Relaxed structures from a DFT study of C on In's site at the inversion domain boundary of the type IDB* on (10-10) in InN (P63mc)

They can include metastable forms and reference structures, such as a clean host or a free molecule. Learned potentials proposed many of the starting structures, and made any amorphous part.

A guest at one site (CIn143N144, charge +1), relaxed in r2SCAN:
288
Lattice="10.6427 0 0 0 11.4441 0 0 0 36.9844" pbc="T T T"
N 3.623 9.252 0.942
N 0.09 3.492 1.038
N 3.528 3.499 1.018
N 7.131 3.542 0.971
In 0.064 5.699 1.002
In 3.555 5.695 0.99
In 7.136 5.707 0.964
N 0.046 9.262 0.993
N 7.144 9.26 0.961
In 3.659 11.396 0.977
In 7.177 11.431 0.96
In 0.074 11.401 1.139
N 5.396 0.701 1.958
N 8.917 0.71 2.016
In 5.358 2.869 1.985
In 8.899 2.881 2.019
N 5.349 6.371 1.987
N 8.913 6.4 1.983
N 1.814 6.491 2.021
In 5.382 8.534 1.966
In 8.905 8.563 1.987
In 1.844 8.66 1.974
In 1.817 2.764 2.121
N 1.981 0.445 2.482
C 2.349 11.241 3.693
N 2.044 9.882 3.868
N 5.245 3.531 4.043
N 8.833 3.618 4.045
In 5.3 5.725 4.047
N 5.367 9.271 3.998
N 8.873 9.321 4.009
In 5.326 11.417 3.961
In 8.835 0.062 4.08
N 1.695 3.606 4.072
In 1.759 5.761 4.051
In 8.889 5.78 4.052
N 3.186 0.452 4.62
N 6.979 0.73 5.047
In 3.438 2.78 4.966
N 7.084 6.425 5.048
N 3.527 6.519 5.021
N 0.031 6.6 5.03
In 3.576 8.685 5.019
In 0.005 8.789 5.05
N 10.501 0.733 5.117
In 10.577 2.822 5.082
In 7.061 2.898 5.051
In 7.117 8.586 5.055
N 3.494 3.543 6.995
In 3.399 11.437 7.009
In 7.031 0.043 7.105
In 10.567 0.08 7.101
N 7.056 3.59 7.094
N 10.592 3.647 7.097
In 3.521 5.742 7.064
In 7.075 5.751 7.117
In 10.621 5.804 7.09
N 0.003 9.344 7.102
N 3.516 9.303 7.067
N 7.071 9.32 7.082
N 5.185 0.701 7.985
In 5.261 2.909 8.05
N 1.723 0.743 8.059
N 8.781 0.709 8.128
In 1.723 2.949 8.08
In 8.833 2.919 8.102
N 1.769 6.416 8.087
N 5.281 6.42 8.073
N 8.845 6.459 8.082
In 1.755 8.619 8.1
In 5.297 8.632 8.081
In 8.847 8.66 8.096
In 1.738 0.697 10.238
In 5.258 0.674 10.198
N 1.743 2.902 10.234
N 5.285 2.878 10.206
In 5.288 6.407 10.248
N 1.746 8.605 10.247
N 5.288 8.614 10.231
N 8.843 8.624 10.247
In 8.819 0.692 10.278
N 8.839 2.9 10.257
In 1.751 6.396 10.26
In 8.843 6.414 10.254
N 3.505 0.007 11.234
N 7.023 0.011 11.232
N 10.612 0.014 11.242
In 3.523 3.556 11.237
In 7.052 3.562 11.23
In 10.613 3.569 11.247
N 7.063 5.73 11.239
In 3.517 9.286 11.244
In 7.06 9.29 11.24
In 10.618 9.293 11.247
N 3.525 5.721 11.251
N 10.615 5.735 11.25
In 3.521 0.703 13.299
In 7.053 0.707 13.297
In 10.618 0.707 13.306
N 3.525 2.871 13.288
N 7.064 2.875 13.283
N 10.621 2.875 13.295
In 3.525 6.426 13.309
In 7.07 6.426 13.302
In 10.619 6.43 13.31
N 3.524 8.595 13.292
N 7.069 8.595 13.288
N 10.62 8.599 13.295
N 1.749 0.009 14.318
N 5.289 0.007 14.32
N 8.835 0.012 14.307
In 1.752 3.559 14.324
In 5.296 3.559 14.324
In 8.841 3.557 14.317
N 1.751 5.731 14.321
N 5.299 5.731 14.321
N 8.843 5.731 14.317
In 1.751 9.281 14.326
In 5.298 9.279 14.325
In 8.842 9.283 14.321
In 1.757 0.695 16.376
In 5.302 0.695 16.377
In 8.848 0.695 16.369
N 1.759 2.866 16.37
N 5.304 2.866 16.37
N 8.851 2.866 16.365
In 1.757 6.417 16.378
In 5.305 6.417 16.378
In 8.851 6.417 16.375
N 1.758 8.588 16.371
N 5.305 8.588 16.371
N 8.852 8.589 16.367
N 3.529 0.003 17.4
N 7.078 0.004 17.396
N 10.623 0.004 17.394
In 3.532 3.553 17.403
In 7.079 3.553 17.4
In 10.625 3.553 17.398
N 3.532 5.725 17.4
N 7.079 5.725 17.399
N 10.625 5.725 17.397
In 3.532 9.275 17.403
In 7.08 9.276 17.401
In 10.626 9.276 17.4
In 10.633 0.689 19.45
N 3.54 2.861 19.45
N 7.088 2.861 19.448
N 10.635 2.861 19.447
N 7.088 8.583 19.449
N 10.635 8.583 19.448
In 3.539 0.689 19.454
In 7.087 0.689 19.451
In 3.54 6.411 19.454
In 7.087 6.411 19.453
In 10.634 6.411 19.452
N 3.54 8.583 19.45
N 1.764 0 20.478
N 5.314 -0.001 20.478
N 8.861 -0.001 20.477
In 1.766 3.549 20.477
In 5.315 3.55 20.477
In 8.862 3.55 20.476
N 1.765 5.721 20.478
N 5.314 5.721 20.478
N 8.861 5.721 20.478
In 1.766 9.272 20.477
In 5.315 9.272 20.477
In 8.862 9.272 20.477
In 1.775 0.685 22.532
In 5.323 0.685 22.531
In 8.87 0.685 22.531
N 1.776 2.858 22.528
N 5.324 2.857 22.528
N 8.871 2.858 22.527
In 1.775 6.407 22.531
In 5.323 6.407 22.531
In 8.87 6.407 22.53
N 1.776 8.58 22.528
N 5.324 8.58 22.528
N 8.871 8.58 22.528
In 0.002 3.551 23.547
In 3.55 3.551 23.547
In 7.098 3.551 23.547
In 0.002 9.273 23.546
In 3.551 9.273 23.547
In 7.098 9.273 23.547
N 0.001 5.72 23.557
N 3.549 5.72 23.558
N 7.097 5.72 23.558
N 0.001 11.442 23.558
N 3.549 11.442 23.559
N 7.097 11.442 23.559
In 0.01 0.682 25.615
In 3.56 0.682 25.617
In 7.105 0.682 25.616
N 0.011 2.848 25.601
N 3.561 2.848 25.602
N 7.107 2.848 25.602
In 0.01 6.404 25.613
In 3.559 6.404 25.614
In 7.105 6.404 25.614
N 0.011 8.57 25.601
N 3.561 8.571 25.602
N 7.106 8.571 25.602
N 1.785 0.009 26.614
N 5.333 0.011 26.622
N 8.88 0.01 26.618
In 1.786 3.521 26.6
In 5.334 3.521 26.604
In 8.88 3.521 26.602
N 1.785 5.729 26.61
N 5.333 5.729 26.614
N 8.879 5.729 26.612
In 1.786 9.245 26.599
In 5.334 9.247 26.604
In 8.881 9.246 26.601
In 1.799 0.022 28.772
In 5.35 0.023 28.782
In 8.893 0.022 28.776
N 1.799 3.536 28.768
N 5.35 3.536 28.774
N 8.893 3.536 28.771
In 1.798 5.744 28.767
In 5.348 5.744 28.772
In 8.892 5.744 28.77
N 1.8 9.259 28.767
N 5.35 9.26 28.773
N 8.895 9.26 28.769
N 0.026 0.694 29.788
N 3.571 0.694 29.789
N 7.125 0.693 29.802
In 0.026 2.86 29.756
In 3.573 2.86 29.757
In 7.123 2.86 29.766
N 0.025 6.416 29.778
N 3.572 6.416 29.779
N 7.121 6.417 29.786
In 0.026 8.582 29.753
In 3.573 8.582 29.753
In 7.124 8.584 29.759
N 0.034 3.538 31.825
N 3.578 3.538 31.826
N 7.133 3.536 31.839
In 0.032 5.707 31.819
In 3.579 5.706 31.82
In 7.131 5.707 31.828
N 0.035 9.262 31.82
N 3.581 9.262 31.821
N 7.137 9.266 31.828
In 0.037 11.429 31.83
In 3.578 11.43 31.831
In 7.14 11.434 31.85
In 1.805 2.846 32.842
In 5.351 2.851 32.842
N 1.805 6.398 32.849
N 5.352 6.398 32.849
In 1.807 8.57 32.832
In 5.358 8.571 32.827
In 8.91 8.573 32.841
N 1.806 0.673 32.876
N 5.351 0.679 32.863
N 8.923 0.675 32.891
In 8.912 2.848 32.853
N 8.906 6.399 32.857
N 1.803 3.527 34.902
N 5.35 3.527 34.909
N 8.928 3.524 34.92
In 1.805 5.697 34.885
In 5.358 5.698 34.888
In 8.916 5.698 34.897
N 1.814 9.248 34.896
N 5.363 9.259 34.886
N 8.928 9.261 34.903
In 1.809 11.416 34.915
In 5.362 11.428 34.899
In 8.952 11.431 34.94
N 7.146 0.672 35.91
In 7.136 2.841 35.907
In 3.571 2.853 35.927
N 0.044 6.383 35.941
N 3.58 6.372 35.926
N 7.134 6.396 35.908
In 3.594 8.541 35.882
In 0.048 8.556 35.92
In 7.142 8.566 35.892
N 3.572 0.678 35.957
In 0.053 2.832 35.954
N 0.092 0.655 36.057

A guest at one site (CIn143N144, charge +1), relaxed in r2SCAN:
288
Lattice="10.6427 0 0 0 11.4441 0 0 0 36.9844" pbc="T T T"
C 10.068 11.237 0.622
N 10.368 9.882 0.794
N 3.55 9.315 0.938
N 7.056 9.266 0.927
In 7.095 11.412 0.889
In 3.584 0.057 1.008
N 7.177 3.527 0.971
N 0.084 3.603 1.001
N 3.591 3.611 0.975
In 7.123 5.719 0.974
In 0.022 5.755 0.978
In 3.536 5.771 0.978
N 9.232 0.453 1.552
In 8.983 2.781 1.902
N 1.92 0.73 2.05
N 5.441 0.723 1.977
In 1.846 2.821 2.016
In 5.363 2.894 1.987
N 5.339 6.42 1.977
N 8.896 6.512 1.952
N 1.753 6.588 1.962
In 5.307 8.585 1.99
In 8.845 8.681 1.954
In 1.789 8.775 1.995
N 8.927 3.523 3.934
In 9.027 11.429 3.924
In 5.385 0.033 4.027
In 1.859 0.072 4.028
N 1.828 3.632 4.031
N 5.373 3.575 4.028
In 5.349 5.742 4.039
In 8.904 5.73 3.988
In 1.802 5.793 4.016
N 1.78 9.33 4.04
N 5.35 9.303 4.017
N 8.909 9.29 3.999
N 7.237 0.694 4.935
N 0.056 0.737 5.017
In 0.057 2.906 5.029
In 3.592 2.893 5.049
In 7.162 2.866 5.009
N 0.012 6.426 5.036
N 7.144 6.425 5.023
N 3.578 6.456 5.04
In 7.128 8.595 5.03
N 3.642 0.727 5.082
In 0.024 8.588 5.053
In 3.578 8.62 5.05
In 7.169 0.033 7.049
In 0.046 0.036 7.088
In 3.607 0.035 7.125
N 0.037 3.586 7.077
N 3.591 3.596 7.093
N 7.148 3.575 7.053
In 0.032 5.749 7.108
In 7.137 5.744 7.094
In 3.58 5.759 7.107
N 0.031 9.313 7.081
N 3.581 9.312 7.091
N 7.136 9.31 7.063
N 1.816 0.707 8.084
N 5.406 0.704 8.07
N 8.917 0.702 8.078
In 1.815 2.916 8.091
In 5.373 2.912 8.079
In 8.91 2.908 8.088
N 1.804 6.433 8.088
N 5.365 6.429 8.079
N 8.901 6.428 8.089
In 1.805 8.64 8.097
In 5.365 8.638 8.087
In 8.901 8.636 8.094
In 5.367 0.681 10.245
N 1.801 2.89 10.246
N 5.353 2.888 10.236
N 8.897 2.885 10.243
N 5.352 8.612 10.242
N 8.896 8.611 10.248
In 1.803 0.683 10.256
In 8.9 0.678 10.251
In 1.801 6.405 10.259
In 5.352 6.404 10.252
In 8.896 6.404 10.259
N 1.801 8.612 10.251
N 3.586 0.008 11.241
In 0.026 3.56 11.247
In 3.579 3.56 11.24
In 7.124 3.559 11.246
N 3.578 5.726 11.249
In 3.578 9.285 11.244
In 7.123 9.282 11.25
N 0.03 0.005 11.252
N 7.13 0.003 11.255
N 0.027 5.726 11.254
N 7.122 5.725 11.254
In 0.027 9.283 11.25
In 0.021 0.701 13.311
In 3.572 0.701 13.304
In 7.118 0.701 13.312
N 0.019 2.869 13.299
N 3.569 2.87 13.294
N 7.115 2.869 13.298
In 0.02 6.422 13.313
In 3.569 6.423 13.309
In 7.115 6.422 13.313
N 0.019 8.591 13.301
N 3.568 8.592 13.296
N 7.115 8.59 13.301
N 1.797 0.005 14.323
N 5.342 0.004 14.326
N 8.891 0.004 14.329
In 1.795 3.554 14.326
In 5.34 3.554 14.328
In 8.888 3.554 14.33
N 1.795 5.726 14.326
N 5.34 5.726 14.327
N 8.888 5.726 14.328
In 1.794 9.276 14.328
In 5.34 9.276 14.329
In 8.888 9.276 14.331
In 1.786 0.69 16.38
In 5.332 0.69 16.381
In 8.881 0.69 16.384
N 1.784 2.862 16.376
N 5.331 2.862 16.377
N 8.879 2.861 16.378
In 1.785 6.412 16.381
In 5.332 6.412 16.382
In 8.88 6.412 16.383
N 1.784 8.584 16.377
N 5.331 8.584 16.378
N 8.879 8.583 16.379
In 0.01 3.548 17.406
In 3.557 3.548 17.406
In 7.104 3.548 17.407
N 0.011 5.72 17.407
N 3.558 5.72 17.407
N 7.105 5.72 17.407
In 0.01 9.271 17.407
In 3.557 9.271 17.407
In 7.104 9.271 17.407
N 0.012 11.443 17.407
N 3.558 11.443 17.407
N 7.106 11.443 17.407
In 0.001 0.684 19.459
In 3.549 0.684 19.459
In 7.096 0.684 19.459
N 0 2.856 19.457
N 3.548 2.856 19.457
N 7.095 2.856 19.457
In 0.001 6.406 19.458
In 3.549 6.406 19.458
In 7.096 6.406 19.458
N 0 8.578 19.458
N 3.548 8.578 19.457
N 7.095 8.578 19.457
In 1.774 3.545 20.482
In 5.321 3.545 20.483
In 8.868 3.545 20.483
N 1.775 5.716 20.486
N 5.322 5.716 20.487
N 8.869 5.716 20.487
In 1.774 9.267 20.482
In 5.321 9.267 20.483
In 8.868 9.267 20.483
N 1.775 11.439 20.488
N 5.322 11.439 20.489
N 8.869 11.439 20.489
In 1.766 0.681 22.538
In 5.313 0.681 22.539
In 8.858 0.68 22.54
N 1.765 2.853 22.536
N 5.312 2.853 22.537
N 8.858 2.853 22.537
In 1.766 6.403 22.536
In 5.313 6.403 22.536
In 8.859 6.403 22.537
N 1.765 8.575 22.536
N 5.312 8.575 22.536
N 8.857 8.575 22.537
In 3.538 3.547 23.553
In 7.084 3.547 23.555
In 10.633 3.547 23.551
N 3.539 5.716 23.566
N 7.085 5.716 23.568
N 10.634 5.715 23.564
In 3.538 9.268 23.552
In 7.084 9.269 23.555
In 10.632 9.268 23.55
N 3.539 11.437 23.57
N 7.085 11.438 23.574
N 10.633 11.437 23.567
In 3.53 0.678 25.624
In 7.074 0.678 25.629
In 10.624 0.678 25.62
N 3.53 2.844 25.61
N 7.074 2.844 25.613
N 10.624 2.843 25.607
In 3.532 6.4 25.62
In 7.075 6.4 25.623
In 10.625 6.399 25.618
N 3.53 8.567 25.61
N 7.072 8.568 25.613
N 10.623 8.566 25.607
N 1.754 0.006 26.626
N 5.299 0.012 26.641
N 8.852 0.007 26.627
In 1.755 3.517 26.604
In 5.301 3.515 26.614
In 8.851 3.516 26.605
N 1.756 5.724 26.618
N 5.302 5.723 26.626
N 8.851 5.724 26.618
In 1.754 9.241 26.603
In 5.299 9.248 26.611
In 8.85 9.243 26.604
In 1.74 0.014 28.782
In 5.279 0.018 28.802
In 8.841 0.014 28.783
N 1.743 3.529 28.775
N 5.286 3.527 28.788
N 8.842 3.528 28.776
In 1.745 5.737 28.772
In 5.288 5.737 28.781
In 8.841 5.736 28.772
N 1.742 9.252 28.772
N 5.283 9.256 28.782
N 8.839 9.252 28.774
In 7.062 8.574 29.749
N 3.497 0.684 29.827
N 7.068 0.688 29.798
N 10.614 0.682 29.812
In 10.615 2.85 29.763
In 3.508 2.852 29.774
In 7.068 2.854 29.763
N 3.514 6.409 29.794
N 7.068 6.408 29.785
N 10.615 6.408 29.785
In 3.509 8.577 29.765
In 10.613 8.573 29.754
N 3.492 3.523 31.849
N 7.071 3.526 31.837
N 10.618 3.526 31.831
In 3.504 5.695 31.833
In 7.062 5.695 31.824
In 10.615 5.693 31.821
N 10.606 9.248 31.826
N 3.492 9.261 31.833
N 7.057 9.259 31.816
In 7.058 11.425 31.835
In 3.467 11.428 31.876
In 10.611 11.413 31.851
N 5.273 0.673 32.84
In 5.284 2.842 32.834
N 5.287 6.397 32.837
In 8.826 8.542 32.809
In 1.729 8.557 32.848
In 5.279 8.567 32.82
N 8.847 0.678 32.886
In 1.724 2.833 32.882
In 8.85 2.853 32.854
N 1.733 6.383 32.872
N 8.84 6.373 32.856
N 1.685 0.656 32.987
N 5.289 3.539 34.884
N 8.893 3.498 34.931
In 1.714 5.696 34.917
In 5.285 5.704 34.878
In 8.867 5.694 34.904
N 1.731 9.261 34.907
N 5.276 9.258 34.875
N 8.798 9.251 34.856
In 5.243 11.428 34.875
In 8.761 11.394 34.891
N 1.688 3.491 34.952
In 1.701 11.399 35.055
N 3.502 0.707 35.931
N 7.023 0.698 35.871
In 3.522 2.878 35.932
In 7.063 2.867 35.898
N 3.509 6.397 35.897
N 7.072 6.37 35.9
N 10.607 6.491 35.936
In 7.039 8.533 35.88
In 3.515 8.561 35.9
In 10.576 8.66 35.889
In 10.603 2.763 36.035
N 10.435 0.445 36.396

A guest at one site (CIn143N144, charge +1), relaxed in r2SCAN:
288
Lattice="10.6427 0 0 0 11.4441 0 0 0 36.9844" pbc="T T T"
N 3.564 3.528 0.974
N 7.095 3.53 1.013
N 10.627 3.528 0.974
In 3.553 5.699 0.973
In 7.095 5.703 0.995
In 10.638 5.699 0.973
N 3.552 9.249 0.982
N 7.095 9.247 0.997
N 10.638 9.249 0.982
In 3.556 11.419 0.959
In 7.095 11.42 0.967
In 10.635 11.419 0.959
In 1.774 2.825 1.936
N 1.774 0.656 1.981
N 5.324 0.666 2.004
N 8.867 0.666 2.004
In 5.319 2.836 2.015
In 8.872 2.836 2.015
N 1.774 6.387 1.999
N 5.316 6.376 2.033
N 8.875 6.376 2.033
In 5.317 8.548 2.004
In 8.873 8.548 2.004
In 1.774 8.553 1.983
N 1.774 3.544 3.975
In 1.774 5.713 4.038
In 1.774 11.373 4.005
In 5.333 11.393 4.033
In 8.858 11.393 4.033
N 5.307 3.525 4.108
N 8.884 3.525 4.108
In 5.314 5.706 4.084
In 8.877 5.706 4.084
N 1.774 9.208 4.054
N 5.309 9.223 4.07
N 8.882 9.223 4.07
N 0.004 0.654 5.013
N 3.544 0.654 5.013
In 0.055 2.797 4.984
In 3.493 2.797 4.984
N 7.095 0.645 5.076
In 7.096 2.81 5.092
N 0.018 6.349 5.137
N 3.531 6.349 5.137
N 7.095 6.378 5.098
In 0.011 8.542 5.102
In 3.537 8.543 5.102
In 7.095 8.544 5.071
In 0.003 0.103 7.087
In 3.545 0.103 7.087
N 7.096 3.528 7.145
N 7.095 9.24 7.129
N 0.035 9.375 7.127
N 3.513 9.376 7.127
In 7.095 11.419 7.135
N 0.544 3.316 7.156
N 3.004 3.316 7.156
In 0.117 5.597 7.176
In 3.431 5.597 7.176
In 7.096 5.704 7.154
C 1.774 2.663 7.42
N 1.774 1.313 7.772
N 5.315 0.697 8.101
N 8.875 0.697 8.101
In 5.238 2.874 8.133
In 8.954 2.874 8.133
N 5.252 6.309 8.101
N 8.938 6.31 8.101
In 1.774 8.616 8.141
In 5.282 8.587 8.094
In 8.909 8.587 8.094
N 1.774 6.441 8.159
In 1.774 1.006 10.246
N 5.31 8.613 10.238
N 8.881 8.613 10.238
In 5.316 0.693 10.285
In 8.875 0.693 10.285
N 5.301 2.908 10.262
N 8.89 2.908 10.262
N 1.774 3.07 10.347
In 1.774 6.367 10.32
In 5.309 6.407 10.288
In 8.881 6.407 10.288
N 1.774 8.584 10.276
N 0.059 0.051 11.184
N 3.489 0.051 11.184
In 7.095 3.585 11.243
In 0.021 9.321 11.237
In 3.527 9.321 11.237
In 7.095 9.282 11.232
N 7.095 0.011 11.252
In 0.006 3.607 11.31
In 3.542 3.607 11.31
N 7.095 5.746 11.261
N 3.565 5.767 11.31
N 10.625 5.767 11.31
In 0.01 0.73 13.292
In 3.538 0.73 13.292
In 7.095 0.73 13.316
N 7.095 2.898 13.292
In 7.095 6.448 13.326
N 3.549 8.642 13.294
N 7.095 8.617 13.287
N 10.642 8.642 13.294
N 3.567 2.889 13.353
N 10.624 2.889 13.353
In 3.551 6.472 13.35
In 10.639 6.472 13.35
N 1.774 0.037 14.316
N 5.314 0.033 14.307
N 8.876 0.033 14.307
In 1.774 3.582 14.343
N 1.774 5.759 14.342
N 5.327 5.758 14.344
N 8.863 5.758 14.344
In 1.774 9.313 14.334
In 5.325 9.307 14.328
In 8.865 9.307 14.328
In 5.332 3.585 14.354
In 8.858 3.585 14.354
In 1.774 0.724 16.378
In 5.318 0.718 16.375
In 8.872 0.718 16.375
N 1.774 2.892 16.389
N 5.329 2.887 16.394
N 8.861 2.887 16.394
In 1.774 6.44 16.399
In 5.325 6.443 16.399
In 8.865 6.443 16.399
N 1.774 8.612 16.375
N 5.322 8.615 16.373
N 8.868 8.615 16.373
N 0.001 0.026 17.396
N 3.547 0.026 17.396
N 7.095 0.026 17.392
In 3.549 3.576 17.414
In 7.095 3.576 17.428
In 10.641 3.576 17.414
N 3.55 5.748 17.411
N 7.095 5.748 17.417
N 10.64 5.748 17.411
In 0 9.299 17.407
In 3.548 9.299 17.407
In 7.095 9.3 17.408
In 0 0.71 19.454
In 3.548 0.71 19.454
In 7.095 0.708 19.453
N -0.001 2.88 19.458
N 3.548 2.88 19.458
N 7.095 2.878 19.468
In -0.001 6.432 19.465
In 3.548 6.432 19.465
In 7.095 6.434 19.47
N 0 8.604 19.451
N 3.548 8.604 19.451
N 7.095 8.605 19.453
N 1.774 0.018 20.476
N 5.321 0.018 20.476
N 8.869 0.018 20.476
In 1.774 3.569 20.484
In 5.32 3.569 20.489
In 8.87 3.569 20.489
N 1.774 5.74 20.484
N 5.321 5.74 20.486
N 8.869 5.74 20.486
In 1.774 9.292 20.48
In 5.321 9.292 20.481
In 8.869 9.292 20.481
In 1.774 0.702 22.531
In 5.321 0.702 22.531
In 8.869 0.702 22.531
N 1.774 2.874 22.531
N 5.32 2.873 22.535
N 8.869 2.873 22.535
In 1.774 6.424 22.537
In 5.321 6.425 22.539
In 8.869 6.425 22.539
N 1.774 8.596 22.527
N 5.321 8.596 22.529
N 8.869 8.596 22.529
In 0 9.289 23.548
In 3.547 9.289 23.548
In 7.095 9.289 23.548
N 0 0.013 23.554
N 3.547 0.013 23.554
N 7.095 0.013 23.554
In 0.001 3.567 23.552
In 3.546 3.567 23.552
In 7.095 3.567 23.552
N 0.001 5.735 23.56
N 3.547 5.735 23.56
N 7.095 5.735 23.559
In 0 0.696 25.612
In 3.547 0.696 25.612
In 7.095 0.696 25.612
N 0.001 2.861 25.602
N 3.547 2.861 25.602
N 7.095 2.861 25.602
In 0 6.418 25.617
In 3.547 6.418 25.617
In 7.095 6.418 25.617
N 0 8.583 25.599
N 3.547 8.583 25.599
N 7.095 8.583 25.599
N 1.774 0.02 26.607
N 5.321 0.02 26.606
N 8.869 0.02 26.606
In 1.774 3.535 26.603
In 5.321 3.535 26.601
In 8.869 3.535 26.601
N 1.774 5.742 26.612
N 5.321 5.742 26.611
N 8.869 5.742 26.611
In 1.774 9.257 26.6
In 5.321 9.257 26.598
In 8.869 9.257 26.598
In 1.774 0.036 28.766
In 5.321 0.036 28.765
In 8.869 0.036 28.765
N 1.774 3.551 28.769
N 5.321 3.55 28.766
N 8.87 3.55 28.766
In 1.774 5.758 28.771
In 5.321 5.757 28.769
In 8.869 5.757 28.769
N 1.774 9.272 28.766
N 5.321 9.272 28.764
N 8.869 9.272 28.764
N 0 0.708 29.774
N 3.548 0.708 29.774
N 7.095 0.708 29.771
In -0.001 2.873 29.755
In 3.548 2.873 29.755
In 7.095 2.873 29.751
N -0.001 6.43 29.778
N 3.548 6.43 29.778
N 7.095 6.43 29.776
In 0 8.595 29.753
In 3.548 8.595 29.753
In 7.095 8.595 29.75
N 3.549 3.552 31.821
N 7.095 3.553 31.816
N 10.641 3.552 31.821
In 3.549 5.72 31.821
In 7.095 5.721 31.818
In 10.642 5.72 31.821
N -0.001 9.274 31.819
N 3.548 9.274 31.819
N 7.095 9.274 31.816
In 0 11.442 31.816
In 3.548 11.442 31.816
In 7.095 11.442 31.813
N 1.774 0.69 32.841
N 5.323 0.69 32.841
N 8.868 0.69 32.841
In 1.774 2.861 32.832
In 5.325 2.861 32.832
In 8.865 2.861 32.832
N 1.774 6.411 32.847
N 5.323 6.411 32.849
N 8.867 6.411 32.849
In 1.774 8.582 32.831
In 5.323 8.583 32.832
In 8.867 8.583 32.832
N 1.774 3.541 34.896
N 5.331 3.543 34.895
N 8.86 3.543 34.895
In 1.774 5.712 34.887
In 5.326 5.713 34.889
In 8.865 5.713 34.889
N 1.774 9.262 34.894
N 5.325 9.262 34.895
N 8.865 9.262 34.895
In 1.774 11.433 34.88
In 5.325 11.433 34.878
In 8.866 11.433 34.878
N 3.55 0.676 35.909
N 7.095 0.678 35.918
N 10.64 0.676 35.909
In 3.555 2.846 35.896
In 7.095 2.849 35.923
In 10.635 2.846 35.896
N 3.55 6.398 35.921
N 7.095 6.396 35.938
N 10.641 6.398 35.921
In 3.549 8.568 35.904
In 7.095 8.568 35.915
In 10.641 8.568 35.904
